Relaxed structures: Fm-3m KBr(100) on I4/mmm Na4OI2(001)

1 cell of KBr(100) on 1 of Na4OI2(001), with [01-1] along [010]; the film is strained by −0.6% and −0.6% in the plane and +0.4% along its normal. The learned potential PET-MAD placed the film on the substrate, for up to three pairs of terminations. DFT then relaxed up to 6 Å on each side of the interface, with the rest of the substrate held and the rest of the film rigid, and the same atoms of each slab alone.

The interface (6 Br, 6 I, 6 K, 12 Na and 3 O atoms), relaxed in r2SCAN+rVV10:
33
Lattice="4.6013 0 0 0 4.6013 0 0 0 53.76" pbc="T T F"
I 2.298 2.3 6.805
Na 0.001 4.6 7.002
O 0.004 0.003 9.237
Na 2.307 0.005 9.228
Na 4.595 2.302 9.232
Na 0 0 11.482
I 2.301 2.301 11.63
I 0 0 14.7
Na 2.301 2.301 14.847
Na 2.301 0 17.103
Na 0 2.301 17.103
O 2.301 2.301 17.103
Na 2.301 2.301 19.359
I 0 0 19.506
I 2.301 2.301 22.576
Na 0 0 22.723
O 0.005 0 24.991
Na 0.005 2.301 24.963
Na 2.307 4.6 24.968
Na 0.007 0.001 27.264
I 2.306 2.301 27.298
Br 0.023 0.004 30.483
K 2.324 2.305 30.639
K 0.024 0.004 33.804
Br 2.325 2.305 33.867
Br 0.028 0.001 37.106
K 2.329 2.302 37.106
K 0.028 0.001 40.391
Br 2.329 2.302 40.391
Br 0.024 0 43.67
K 2.34 2.31 43.68
K 0.029 0.001 46.943
Br 2.329 2.3 46.958

The strained slab of Fm-3m KBr(100) alone (6 Br and 6 K atoms), relaxed in r2SCAN+rVV10:
12
Lattice="4.6013 0 0 0 4.6013 0 0 0 30.24" pbc="T T F"
Br 0.027 0.015 6.914
K 2.328 2.316 6.937
Br 2.329 2.301 10.201
K 0.029 4.599 10.19
K 2.328 2.299 13.475
Br 0.027 4.6 13.475
Br 2.328 2.299 16.759
K 0.027 4.6 16.759
K 2.339 2.307 20.048
Br 0.023 4.599 20.038
Br 2.328 2.297 23.326
K 0.028 4.599 23.311
